Relaxed structures: amorphous SiO2/HfO2 with an oxide layer of 75% Nd and 25% V

Each slab has the added oxide between SiO2 below and HfO2 above. Learned potentials melted, quenched and relaxed it. DFT then relaxed only its middle, for up to 12 steps.

A slab (Hf24Nd6O110Si24V2), relaxed in r2SCAN:
166
Lattice="10.5 0 0 0 10.5 0 0 0 30" pbc="T T F"
O 3.003 5.303 5.484
O 2.218 7.992 5.518
O 0.328 6.162 5.718
O 0.389 10.054 5.755
O 3.007 0.001 6.047
O 3.948 2.685 6.038
Si 1.937 6.441 6.023
O 8.006 0.011 6.176
O 9.13 8.247 6.244
Si 4.059 4.326 6.33
O 5.602 4.932 6.265
Si 1.809 9.397 6.28
O 8.254 5.712 6.482
Si 9.46 9.825 6.539
Si 9.542 6.713 6.596
Si 3.913 1.186 6.757
O 5.473 0.71 6.913
Si 6.841 5.403 7.262
Si 6.946 0.243 7.419
O 2.064 6.485 7.648
O 3.537 4.511 7.811
O 1.465 8.93 7.843
O 9.767 10.467 8.029
O 6.519 6.773 8.085
O 10.076 6.903 8.122
O 3.166 1.264 8.203
O 7.048 4.171 8.317
O 6.835 9.361 8.289
O 7.665 1.368 8.37
Si 1.074 7.456 8.483
Si 9.141 1.09 9.045
Si 6.793 7.977 9.144
O 1.237 4.415 9.155
O 10.055 2.446 9.28
Si 2.866 4.504 9.269
Si 3.556 1.641 9.759
Si 7.578 4.166 9.872
O 9.165 4.691 9.948
O 3.568 3.253 9.985
Si 0.002 3.799 9.996
O 1.46 7.64 10.008
O 5.366 8.188 9.959
O 4.922 1.023 10.247
O 7.881 7.674 10.287
O 3.126 5.695 10.357
O 8.998 0.373 10.588
O 6.675 5.339 10.55
O 7.437 2.816 10.681
O 2.303 1.27 10.764
Si 2.324 6.86 11.119
O 0.636 3.364 11.442
Si 7.343 6.54 11.383
Si 5.059 8.228 11.532
Nd 6.492 1.153 11.794
Si 1.482 2.058 11.916
O 3.491 7.765 11.852
O 10.263 8.899 11.947
Si 9.781 10.43 11.971
O 1.174 6.574 12.231
O 6.124 7.214 12.248
O 8.511 6.02 12.288
O 5.135 9.612 12.332
O 0.478 0.897 12.415
Si 0.378 7.802 13.006
O 8.741 0.204 13.241
O 2.359 2.511 13.213
O 5.844 1.396 14.041
O 7.528 3.867 14.036
O 9.718 7.345 14.024
O 1.49 8.436 13.984
Nd 3.616 9.215 14.1
Hf 8.481 5.53 14.201
Si 9.23 0.681 14.781
Si 2.687 2.282 14.78
O 9.651 2.21 14.942
O 2.903 0.702 15.082
O 5.835 9.406 15.241
Si 6.187 0.49 15.308
O 3.783 3.34 15.354
O 7.026 6.137 15.425
O 10.023 5.136 15.471
O 4.466 7.285 15.469
O 7.803 0.583 15.635
O 10.253 10.258 15.633
Nd 6.202 3.661 15.739
O 1.548 2.709 15.939
Nd 0.121 7.589 16.104
Hf 6.63 7.831 16.38
O 2.424 8.588 16.393
Hf 9.949 3.453 16.483
O 2.084 5.944 16.547
O 8.439 8.347 16.457
O 5.469 1.153 16.6
V 3.296 7.177 16.669
Hf 2.767 3.994 17.137
O 4.582 5.08 17.092
Nd 1.701 0.368 17.164
O 8.131 3.718 17.172
Nd 8.724 10.306 17.781
O 6.437 9.309 18.032
O 10.277 1.582 18.075
O 3.415 2.241 18.108
O 9.489 6.188 18.069
O 0.301 9.054 18.079
O 0.857 3.893 18.153
O 6.813 6.791 18.319
O 3.901 7.442 18.315
Hf 5.263 0.455 18.52
O 3.464 10.057 18.472
O 7.091 1.377 18.641
Hf 4.993 5.715 18.945
V 8.291 5.645 19.008
O 6.46 4.492 19.403
O 3.352 4.622 19.377
Hf 10.479 2.756 19.681
O 8.922 4.142 19.77
Hf 6.85 8.363 19.924
O 8.676 9.196 19.875
Hf 7.235 2.746 19.99
Hf 3.433 2.802 20.021
Hf 0.264 8.583 20.027
Hf 3.376 8.693 20.029
O 5.215 1.893 20.343
O 5.279 9.629 20.256
O 1.686 2.021 20.45
O 8.422 6.686 20.392
O 1.753 7.231 20.351
O 1.708 9.796 20.376
O 8.892 1.712 20.524
O 5.205 7.021 20.503
O 3.48 2.952 22.131
O 6.977 2.953 22.128
O 10.478 2.954 22.128
O 3.48 8.2 22.115
O 6.983 8.203 22.114
O 10.487 8.2 22.112
O 3.481 0.425 22.319
O 6.98 0.426 22.323
O 10.483 0.426 22.316
O 3.483 5.67 22.314
O 6.981 5.673 22.307
O 10.482 5.672 22.312
Hf 1.732 1.541 22.61
Hf 5.231 1.542 22.615
Hf 8.732 1.542 22.612
Hf 1.733 6.787 22.595
Hf 5.232 6.789 22.593
Hf 8.732 6.791 22.593
Hf 3.482 4.205 23.713
Hf 6.981 4.208 23.708
Hf 10.48 4.206 23.71
Hf 3.481 9.448 23.703
Hf 10.483 9.449 23.7
Hf 6.982 9.451 23.704
O 1.731 0.094 24.132
O 5.228 0.097 24.138
O 8.735 0.098 24.133
O 1.727 2.907 24.085
O 5.233 2.91 24.088
O 8.729 2.912 24.084
O 1.732 5.35 24.128
O 5.233 5.354 24.129
O 8.729 5.356 24.127
O 1.731 8.151 24.071
O 5.235 8.157 24.066
O 8.734 8.158 24.066

A slab (Hf24Nd6O110Si24V2), relaxed in r2SCAN:
166
Lattice="10.5 0 0 0 10.5 0 0 0 29" pbc="T T F"
O 5.545 3.432 5.026
O 0.218 3.483 5.021
O 7.656 1.917 5.095
O 2.867 2.865 5.059
O 0.972 0.906 5.158
O 0.403 8.743 5.215
O 8.999 10.304 5.214
O 10.279 6.094 5.332
O 8.203 4.44 5.431
Si 1.363 2.436 5.548
Si 7.058 3.302 5.643
O 2.228 7.192 5.744
Si 0.024 10.211 5.736
Si 9.795 4.607 5.782
Si 4.264 2.882 5.906
Si 7.805 0.562 5.96
Si 0.621 7.326 5.955
O 6.435 10.212 5.955
O 4.045 9.175 6.205
O 4.459 1.349 6.434
Si 5.028 10.358 6.738
Si 3.308 7.849 6.753
O 4.31 6.599 7.043
O 1.403 2.57 7.17
O 6.815 3.069 7.214
O 4.238 3.925 7.163
O 10.083 4.404 7.393
O 0.079 10.281 7.373
O 8.265 0.832 7.505
O 0.199 7.421 7.539
O 2.075 5.135 7.575
Si 3.682 5.298 7.797
Si 1.043 3.939 7.97
O 2.537 8.238 8.142
O 5.268 10.115 8.317
Si 9.358 0.05 8.426
Si 7.073 3.453 8.734
O 6.82 5.042 8.836
Si 1.032 7.983 8.834
O 8.675 9.215 8.955
O 8.522 3.183 9.39
O 3.939 5.391 9.377
O 0.758 3.483 9.512
O 9.909 1.069 9.589
O 5.995 2.623 9.573
O 6.867 7.463 9.749
O 0.945 9.29 9.761
O 0.412 6.821 9.87
Si 5.166 9.952 9.946
Si 9.902 2.643 10
Si 6.994 5.92 10.173
Si 7.795 8.707 10.206
O 4.15 8.878 10.519
O 4.463 0.85 10.581
O 6.707 9.865 10.563
O 8.5 5.68 10.764
Si 5.196 2.279 10.929
Si 4.225 5.081 10.94
Si 9.767 6.724 11.032
O 4.037 3.425 11.133
O 5.805 5.473 11.211
O 8.905 8.139 11.267
Nd 2.348 9.955 11.341
O 10.007 2.842 11.597
O 3.097 5.621 11.925
O 6.169 2.218 12.18
O 0.069 6.157 12.295
Nd 1.592 3.999 12.442
O 2.488 1.458 12.811
O 0.6 9.61 12.945
Nd 8.187 2.402 12.977
O 8.444 0.189 13.393
Si 10.044 10.489 13.784
O 3.438 9.703 13.942
O 10.457 1.531 14.195
V 2.946 0.812 14.315
Nd 0.711 7.087 14.297
O 1.028 4.814 14.429
O 4.536 1.346 14.983
O 9.231 6.348 15.092
O 2.455 2.619 15.24
O 9.837 9.597 15.163
O 8.03 2.655 15.3
O 3.994 7.132 15.473
O 7.267 8.02 15.519
O 4.697 3.894 15.688
Nd 7.493 10.306 15.703
Nd 0.264 3.18 15.834
O 2.159 0.188 15.853
O 6.919 5.122 15.87
Si 3.91 2.553 15.957
Hf 3.507 8.938 16.047
V 7.971 6.654 16.126
O 1.567 8.297 16.128
Si 7.563 3.7 16.454
Hf 4.772 5.691 16.518
O 5.44 9.717 16.706
Hf 0.454 9.925 16.821
O 8.962 4.188 17.152
O 0.237 1.455 17.508
O 3.791 2.022 17.489
O 6.624 2.997 17.545
O 8.878 9.83 17.457
O 6.006 6.643 17.736
O 8.725 6.926 17.662
O 3.516 5.31 17.949
O 3.461 8.974 18.115
O 0.702 5.176 18.282
O 0.58 8.956 18.607
Hf 5.48 9.625 18.71
Hf 9.352 5.267 18.916
O 6.408 0.86 19.005
Hf 9.099 8.935 19.216
O 7.078 8.538 19.274
Hf 3.398 1.853 19.387
O 7.331 4.748 19.429
Hf 2.271 5.284 19.419
Hf 0.249 1.828 19.482
Hf 6.603 2.773 19.526
O 1.822 0.556 19.621
O 1.931 3.182 19.625
Hf 6.442 6.608 19.614
Hf 2.318 8.976 19.764
O 9.544 0.248 20.049
O 4.738 3.349 19.952
O 9.589 3.463 19.962
O 1.983 7.1 20.043
O 4.18 0.004 20.059
O 9.275 7.023 20.051
O 4.681 7.261 20.072
O 0.608 1.903 21.67
O 5.857 1.902 21.668
O 0.61 5.404 21.671
O 5.86 5.405 21.671
O 0.609 8.903 21.67
O 5.86 8.903 21.671
O 3.331 1.901 21.865
O 8.581 1.901 21.864
O 3.33 5.399 21.865
O 8.582 5.4 21.866
O 3.332 8.899 21.866
O 8.581 8.9 21.866
Hf 4.444 0.15 22.153
Hf 9.695 0.15 22.153
Hf 4.445 3.65 22.153
Hf 9.696 3.65 22.154
Hf 4.446 7.15 22.155
Hf 9.695 7.151 22.154
Hf 1.859 1.899 23.254
Hf 7.108 1.899 23.254
Hf 1.859 5.398 23.256
Hf 7.11 5.398 23.255
Hf 1.859 8.897 23.255
Hf 7.109 8.898 23.254
O 0.563 0.152 23.627
O 5.812 0.154 23.627
O 0.563 3.652 23.628
O 5.813 3.653 23.626
O 0.562 7.154 23.63
O 5.812 7.153 23.629
O 3.005 0.148 23.676
O 8.255 0.148 23.676
O 3.005 3.649 23.679
O 8.255 3.648 23.678
O 3.004 7.146 23.678
O 8.254 7.148 23.678

A slab (Hf24Nd6O110Si24V2), relaxed in r2SCAN:
166
Lattice="10.5 0 0 0 10.5 0 0 0 29" pbc="T T F"
O 1.528 5.65 5.042
O 10.086 7.745 5.141
O 2.357 2.89 5.243
O 7.409 8.107 5.229
O 4.692 8.739 5.182
O 2.846 0.21 5.29
O 0.362 1.265 5.317
O 3.949 4.829 5.666
Si 0.961 7.053 5.723
O 2.122 8.178 5.661
O 8.904 10.155 5.711
Si 1.901 1.433 5.805
Si 2.369 4.428 5.796
O 8.444 2.309 5.942
Si 8.849 8.543 5.862
Si 3.306 9.261 5.889
O 6.804 4.389 5.955
Si 5.981 8.136 5.993
Si 9.491 1.085 6.162
Si 5.364 5.053 6.436
O 5.612 6.641 6.476
Si 8.04 3.655 6.766
O 9.398 4.539 7.017
O 0.579 6.617 7.24
O 1.598 4.3 7.252
O 6.166 9.104 7.301
O 1.927 1.31 7.438
O 8.875 8.168 7.436
O 3.611 9.394 7.488
O 9.86 1.13 7.75
Si 0.256 5.11 7.755
O 5.057 4.369 7.867
O 7.438 3.297 8.243
Si 4.966 9.235 8.379
Si 0.757 1.27 8.554
Si 5.99 3.624 8.935
Si 9.018 8.135 9.07
O 4.714 7.894 9.21
O 5.189 2.304 9.338
O 0.134 5.082 9.378
O 0.694 2.547 9.526
O 5.332 10.33 9.476
O 0.929 10.47 9.543
O 10.458 7.523 9.618
O 9.005 9.617 9.707
O 7.838 7.332 9.912
O 6.016 4.559 10.231
Si 5.229 1.132 10.42
Si 0.439 6.221 10.491
Si 10.261 10.127 10.628
Si 4.521 8.148 10.788
O 8.801 3.496 10.936
V 10.199 2.639 11.02
O 1.877 5.935 11.172
O 3.318 9.092 11.24
O 3.899 1.111 11.32
O 4.271 6.659 11.265
O 9.739 0.948 11.406
O 6.501 1.308 11.415
Si 7.186 7.5 11.419
O 5.952 8.541 11.451
Si 5.715 4.815 11.785
O 0.035 8.983 11.769
O 9.998 6.328 11.882
O 6.726 6.085 12.09
Si 3.174 5.945 12.208
Si 3.108 10.45 12.162
O 0.431 3.348 12.309
O 4.165 4.607 12.345
O 1.6 0.317 12.414
O 8.218 8.114 12.51
O 6.539 3.691 12.646
Si 9.804 7.818 12.61
Si 6.706 2.063 12.835
Nd 8.903 4.358 13.258
O 8.182 1.995 13.518
O 2.966 6.707 13.59
O 3.812 10.165 13.599
O 5.729 1.587 14.011
O 10.308 7.978 14.115
Nd 0.245 0.004 14.296
O 1.62 1.899 14.565
O 8.132 5.725 14.804
O 0.228 4.304 14.955
Nd 3.719 8.43 14.973
Nd 3.824 1.456 15.345
O 9.789 1.88 15.637
V 0.707 2.884 15.65
Nd 7.372 1.301 15.681
O 1.998 9.737 15.773
Nd 8.954 7.298 15.9
O 8.862 9.825 15.919
O 5.435 10.014 15.947
O 5.281 2.977 16.395
O 2.392 3.237 16.484
O 3.82 8.282 17.465
O 7.566 3.067 17.649
O 7.307 8.343 17.606
O 0.199 8.385 17.592
O 3.694 0.485 17.719
O 0.186 3.194 17.696
Hf 5.709 4.274 17.741
O 7.409 5.633 17.711
O 0.193 5.721 17.72
O 0.328 0.422 17.832
O 3.833 5.364 17.756
Hf 1.974 9.613 17.814
O 7.262 0.415 17.886
Hf 5.541 9.601 17.881
Hf 1.936 4.465 17.972
Hf 9.063 9.704 17.975
Hf 9.057 4.362 18.222
O 5.437 2.914 19.201
Hf 3.834 6.943 19.18
Hf 3.794 1.645 19.345
Hf 0.337 1.78 19.288
Hf 7.309 1.81 19.316
O 2.195 2.948 19.279
Hf 7.241 7.037 19.253
Hf 0.293 7.112 19.261
O 2.08 8.158 19.313
O 5.492 8.145 19.406
O 9.023 8.188 19.457
O 2.046 0.412 19.737
O 5.505 0.397 19.715
O 9.055 0.463 19.702
O 9.08 2.966 19.666
O 5.592 5.643 19.679
O 2.022 5.675 19.703
O 9.046 5.671 19.761
O 0.294 1.566 21.391
O 3.795 1.564 21.393
O 7.297 1.567 21.392
O 0.297 6.814 21.39
O 3.796 6.814 21.388
O 7.296 6.816 21.39
O 0.3 4.288 21.586
O 3.798 4.288 21.587
O 7.298 4.289 21.586
O 0.302 9.539 21.588
O 3.798 9.538 21.588
O 7.298 9.54 21.587
Hf 2.051 0.153 21.878
Hf 5.548 0.153 21.877
Hf 9.05 0.153 21.875
Hf 2.049 5.402 21.874
Hf 5.548 5.403 21.874
Hf 9.049 5.403 21.873
Hf 0.299 2.816 22.975
Hf 3.799 2.817 22.977
Hf 7.299 2.817 22.975
Hf 0.299 8.066 22.974
Hf 3.798 8.065 22.975
Hf 7.297 8.067 22.974
O 2.046 1.525 23.347
O 5.548 1.524 23.347
O 9.049 1.521 23.347
O 2.05 6.774 23.344
O 5.547 6.773 23.345
O 9.047 6.771 23.345
O 2.049 3.966 23.404
O 5.549 3.965 23.401
O 9.049 3.962 23.398
O 2.049 9.215 23.406
O 5.548 9.214 23.403
O 9.049 9.211 23.398

A slab (Hf24Nd6O110Si24V2), relaxed in r2SCAN:
166
Lattice="10.5 0 0 0 10.5 0 0 0 30" pbc="T T F"
O 2.196 9.582 5.442
O 3.457 1.497 5.581
O 4.907 9.695 5.6
O 2.229 6.995 5.727
O 3.56 4.339 5.824
O 10.252 8.343 5.957
Si 3.481 10.419 6.012
Si 1.383 8.343 6.161
O 7.583 8.795 6.212
Si 3.714 2.834 6.511
Si 2.72 5.62 6.491
O 10.402 2.577 6.722
Si 6.082 9.27 6.677
O 9.355 0.16 6.797
O 1.267 4.969 6.811
Si 9.071 9.065 6.868
O 5.261 2.635 7.031
O 6.335 0.138 7.492
Si 0.986 3.529 7.485
O 5.471 8.047 7.541
Si 9.438 1.567 7.578
O 2.467 2.821 7.608
O 7.912 2.169 7.731
O 3.667 6.087 7.737
O 3.37 10.364 7.652
Si 6.341 1.71 7.847
O 1.453 8.596 7.767
Si 4.519 7.212 8.549
O 9.073 8.654 8.457
Si 2.511 9.425 8.67
O 0.241 3.894 8.859
O 10.253 1.353 8.972
O 9.43 6.233 9.197
O 3.45 8.221 9.26
O 5.991 1.744 9.437
O 5.491 6.506 9.641
Si 9.088 7.697 9.718
Si 10.136 4.976 9.93
O 1.758 10.104 9.888
O 7.683 7.762 10.531
Si 9.945 1.306 10.584
O 10.371 8.151 10.56
O 8.359 1.46 10.749
O 8.874 4.278 10.672
Si 6.743 1.652 10.875
O 0.727 5.645 10.93
Si 6.343 6.94 10.977
Si 0.896 9.331 11.053
O 10.214 10.402 11.417
O 0.367 2.312 11.458
O 6.596 3.129 11.536
O 1.931 8.248 11.745
O 6.253 0.473 11.839
Si 7.744 4.229 11.831
O 6.86 5.631 11.859
O 5.326 7.708 11.953
Si 1.148 6.773 12.081
O 2.188 0.532 12.315
Nd 4.205 9.98 12.616
Si 1.325 1.817 12.727
O 2.368 5.817 12.743
O 2.23 3.141 13.054
O 8.55 3.711 13.141
O 0.086 7.143 13.177
Si 1.919 4.556 13.741
Nd 4.686 6.307 13.746
Nd 7.924 0.159 13.866
O 4.622 1.526 13.928
O 0.365 1.503 14.038
O 6.04 9.334 14.02
O 0.387 4.6 14.233
O 3.472 8.328 14.247
Si 9.261 4.383 14.464
O 5.709 4.241 14.572
O 8.591 5.834 14.593
O 9.934 9.767 14.849
O 2.978 4.985 14.918
V 5.471 2.513 14.976
O 7.045 1.744 15.168
O 2.108 10.407 15.201
Si 0.543 0.395 15.27
Nd 10.215 7.398 15.429
Si 2.948 9.065 15.611
O 5.815 7.146 15.655
V 5.956 8.899 15.673
O 8.877 3.613 15.827
O 7.407 9.593 16.072
O 4.407 9.512 16.31
O 1.625 3.046 16.413
Nd 7.14 5.211 16.394
O 4.779 2.539 16.512
O 1.918 8.161 16.452
O 0.187 0.885 16.787
Hf 2.381 4.752 16.835
O 8.502 7.004 16.859
O 0.855 5.948 17.099
Nd 8.394 1.892 17.564
Hf 1.458 2.013 18.109
O 6.724 3.539 18.239
O 3.385 6.099 18.19
O 3.232 0.948 18.339
O 6.417 0.874 18.259
O 3.054 3.542 18.438
O 10.242 3.05 18.55
O 6.533 6.147 18.518
Hf 1.565 7.435 18.506
O 10.199 8.363 18.498
O 6.537 8.642 18.518
Hf 4.907 2.099 18.636
O 3.254 8.611 18.649
Hf 8.257 7.451 18.716
Hf 4.91 7.368 19.013
O 8.624 0.445 19.476
O 1.177 0.543 19.667
O 8.727 5.764 19.671
O 1.32 5.821 19.783
Hf 6.671 10.137 19.893
Hf 10.195 4.368 20.037
Hf 6.742 4.627 19.959
Hf 10.164 9.784 20.023
Hf 3.116 10.117 19.965
Hf 3.116 4.772 20.057
O 4.889 0.695 20.219
O 4.977 3.391 20.323
O 4.838 5.923 20.373
O 1.456 8.589 20.443
O 1.51 3.383 20.535
O 8.369 3.424 20.534
O 8.367 8.62 20.482
O 4.952 8.694 20.518
O 3.174 4.555 22.132
O 6.677 4.557 22.131
O 10.175 4.557 22.131
O 3.172 9.804 22.113
O 6.674 9.805 22.115
O 10.175 9.805 22.113
O 3.179 2.031 22.321
O 6.678 2.033 22.323
O 10.177 2.034 22.322
O 3.176 7.279 22.316
O 6.676 7.278 22.315
O 10.175 7.278 22.314
Hf 1.428 3.148 22.617
Hf 4.927 3.147 22.618
Hf 8.427 3.149 22.617
Hf 1.426 8.396 22.598
Hf 4.927 8.396 22.597
Hf 8.427 8.394 22.598
Hf 3.177 0.557 23.701
Hf 6.678 0.559 23.702
Hf 10.177 0.559 23.701
Hf 3.176 5.816 23.712
Hf 6.676 5.815 23.712
Hf 10.176 5.815 23.711
O 1.428 1.709 24.137
O 4.929 1.708 24.14
O 8.427 1.707 24.139
O 1.424 4.523 24.086
O 4.926 4.524 24.086
O 8.425 4.523 24.087
O 1.425 6.965 24.131
O 4.926 6.965 24.133
O 8.426 6.964 24.133
O 1.427 9.77 24.066
O 4.925 9.77 24.064
O 8.429 9.768 24.066

A slab (Hf24Nd6O110Si24V2), relaxed in r2SCAN:
166
Lattice="10.5 0 0 0 10.5 0 0 0 30" pbc="T T F"
O 2.8 1.732 5.405
O 3.78 4.45 5.499
O 2.109 9.531 5.638
O 5.702 6.305 5.753
O 2.849 6.98 5.83
Si 4.111 5.93 6.149
Si 3.501 2.99 6.188
O 8.087 7.658 6.224
Si 2.239 0.499 6.336
O 0.204 7.961 6.536
Si 1.842 8.138 6.479
O 8.111 5.045 6.626
Si 7.133 6.383 6.626
O 4.866 2.257 6.678
O 9.102 10.183 6.741
O 0.777 1.049 6.763
Si 9.228 8.556 6.993
O 8.94 2.442 7.051
Si 9.775 1.052 7.35
O 2.535 3.349 7.452
O 3.264 0.193 7.617
Si 8.142 3.76 7.651
O 4.159 5.885 7.773
O 6.579 3.515 7.929
O 2.259 8.384 8.048
Si 5.511 2.351 8.152
O 6.653 6.576 8.168
O 4.837 8.443 8.182
Si 3.508 9.333 8.511
Si 5.133 6.892 8.616
O 8.918 8.432 8.584
O 6.283 1.079 8.798
O 9.939 0.973 8.97
Si 2.794 3.078 9.021
O 4.367 2.756 9.221
O 8.663 4.085 9.162
O 1.919 1.805 9.471
O 2.579 4.44 9.826
O 3.497 9.91 10.021
Si 0.5 1.41 10.139
Si 8.387 8.596 10.083
O 4.923 6.409 10.175
Si 6.781 0.853 10.327
O 7.757 10.066 10.349
O 7.28 7.477 10.459
Si 8.027 3.786 10.666
O 7.502 2.24 10.764
Si 3.198 5.575 10.784
O 2.271 6.836 10.819
O 6.799 4.839 10.886
O 0.226 2.727 11.01
Si 6.352 6.344 11.133
O 9.627 8.334 11.081
O 0.498 0.178 11.158
O 5.534 0.565 11.327
Si 4.149 10.152 11.501
O 4.587 8.617 11.842
O 8.925 4.071 11.974
Si 0.003 9.357 11.99
O 3.766 5.18 12.189
Si 10.409 3.462 12.423
O 1.386 8.837 12.597
O 6.259 6.839 12.677
O 3.429 0.341 12.767
O 0.708 4.755 12.959
Nd 2.128 6.726 13.128
Si 5.242 8.063 13.204
O 9.644 9.779 13.287
O 10.397 2.487 13.721
O 6.085 9.198 13.966
Nd 1.323 0.264 14.151
O 4.169 7.448 14.218
Nd 8.33 7.897 14.304
Nd 5.221 1.238 14.454
O 0.16 6.862 14.544
O 3.063 1.996 14.94
O 8.031 5.673 15.137
O 5.809 3.249 15.181
Nd 10.094 4.555 15.177
O 1.95 8.773 15.391
Si 0.693 7.834 15.776
O 9.878 8.784 15.957
Hf 6.677 4.622 16.205
O 7.248 8.395 16.177
Nd 4.776 8.339 16.27
V 2.347 2.426 16.427
O 1.518 3.88 16.385
O 4.993 0.278 16.502
O 8.367 3.408 16.547
O 8.48 0.712 16.567
O 1.227 1.12 16.559
O 5.37 6.145 16.761
O 0.996 6.746 16.93
Hf 8.504 9.378 17.316
Si 8.451 2.054 17.458
O 3.148 2.199 17.975
O 7.03 1.852 18.345
O 9.849 2.289 18.299
O 6.396 4.379 18.312
O 3.427 7.375 18.308
O 6.587 9.577 18.402
Hf 5.21 0.626 18.493
O 9.348 7.764 18.485
O 10.342 10.061 18.451
O 3.246 4.805 18.559
O 3.237 10.145 18.577
Hf 1.437 0.718 18.68
Hf 1.6 6.041 18.684
O 10.084 5.261 18.82
Hf 4.994 5.921 18.778
O 7.012 6.817 18.928
V 8.607 6.335 19.413
O 4.909 2.152 19.886
O 1.417 2.26 19.97
Hf 6.703 3.235 20.002
Hf 3.202 3.401 20.014
Hf 10.077 3.418 20.003
O 1.413 7.552 19.956
Hf 3.267 8.648 19.972
Hf 10.207 8.855 20.076
Hf 6.69 8.584 20.158
O 4.959 7.431 20.254
O 8.312 4.841 20.439
O 5.058 9.963 20.421
O 8.457 2.418 20.479
O 1.533 4.748 20.466
O 4.973 4.663 20.506
O 8.421 9.806 20.495
O 1.46 10.037 20.478
O 8.675 7.306 20.779
O 3.22 3.59 22.161
O 6.72 3.589 22.163
O 10.22 3.591 22.164
O 3.221 8.838 22.161
O 6.72 8.839 22.162
O 10.219 8.84 22.16
O 3.221 0.866 22.357
O 6.721 0.867 22.359
O 10.22 0.867 22.358
O 3.221 6.117 22.359
O 6.722 6.116 22.358
O 10.222 6.118 22.355
Hf 1.47 5.004 22.646
Hf 4.97 5.004 22.646
Hf 8.471 5.004 22.646
Hf 1.469 10.254 22.643
Hf 4.971 10.253 22.646
Hf 8.469 10.255 22.645
Hf 3.221 2.34 23.744
Hf 6.72 2.341 23.746
Hf 10.221 2.34 23.746
Hf 3.221 7.59 23.746
Hf 6.722 7.589 23.745
Hf 10.221 7.589 23.744
O 1.474 3.634 24.118
O 4.966 3.635 24.119
O 8.467 3.636 24.12
O 1.469 8.884 24.117
O 4.97 8.884 24.119
O 8.469 8.884 24.119
O 1.47 1.193 24.169
O 4.97 1.194 24.17
O 8.471 1.195 24.171
O 1.469 6.444 24.171
O 4.971 6.444 24.171
O 8.473 6.443 24.171
